Relaxed structures: R-3m Bi(0001) on R-3m Sb(0001)

1 cell of Bi(0001) on 1 of Sb(0001), with [2-1-10] along [1-210]; the film is strained by −4.3% and −4.3% in the plane and +6.8% along its normal. The learned potential PET-MAD placed the film on the substrate, for up to three pairs of terminations. DFT then relaxed up to 6 Å on each side of the interface, with the rest of the substrate held and the rest of the film rigid, and the same atoms of each slab alone.

The interface (Bi6Sb8), relaxed in r2SCAN+rVV10:
14
Lattice="4.3296 0 0 -2.1648 3.7496 0 0 0 40.32" pbc="T T F"
Sb 0.001 0.005 7.289
Sb 2.168 1.255 8.791
Sb 0.005 2.503 11.111
Sb 0 0 12.6
Sb 2.165 1.25 14.862
Sb -0.025 2.514 16.379
Sb -2.154 3.743 18.648
Sb 2.146 1.26 20.164
Bi 0.01 2.492 22.609
Bi 4.32 0.005 24.313
Bi 2.17 1.243 26.934
Bi -0.011 2.503 28.634
Bi 2.144 3.747 31.331
Bi 2.144 1.248 33.031

The strained slab of R-3m Bi(0001) alone (Bi6), relaxed in r2SCAN+rVV10:
6
Lattice="4.3296 0 0 -2.1648 3.7496 0 0 0 24" pbc="T T F"
Bi 0.008 2.491 6.761
Bi -2.158 3.741 8.463
Bi 2.18 1.237 11.15
Bi 0.015 2.487 12.842
Bi 2.169 3.731 15.539
Bi 2.169 1.232 17.239
